Relaxed surfaces of ThN (Fm-3m)

Miller indices refer to the conventional cell with roughly a = 5.2 Å. A slab's termination, or an adsorbate's site, needn't be the most stable one. Unless it was free, the lattice is the bulk crystal's, which may come from another functional.

A (100) slab (6 N and 6 Th atoms), relaxed in r2SCAN:
12
Lattice="3.6552 0 0 0 3.6552 0 0 0 28.5431" pbc="T T F"
Th 0 0 7.9
N 1.828 1.828 7.911
N 0 0 10.27
Th 1.828 1.828 10.455
Th 0 0 12.959
N 1.828 1.828 13.079
N 0 0 15.464
Th 1.828 1.828 15.584
Th 0 0 18.088
N 1.828 1.828 18.273
N 0 0 20.632
Th 1.828 1.828 20.643

A (311) slab (10 N and 10 Th atoms), relaxed in r2SCAN with the first 8 atoms held:
20
Lattice="3.6552 0 0 -1.8276 6.0615 0 0 0 30.4265" pbc="T T F"
N 1.828 4.959 12.486
Th 1.828 0.551 13.265
N 0 2.204 14.044
Th 1.828 3.857 14.824
N 0 5.51 15.603
Th 0 1.102 16.382
N 1.828 2.755 17.161
Th 0 4.408 17.941
N 0 1.467 8.306
Th 1.827 2.771 8.565
N 0 4.323 9.557
Th 0 0.01 10.069
N 1.827 1.701 10.753
Th 0 3.301 11.763
N 1.828 6.035 18.679
Th 1.828 1.683 19.455
N 0 3.348 20.368
Th 1.828 5.053 21.006
N 1.83 0.677 21.84
Th 0.001 2.124 22.419
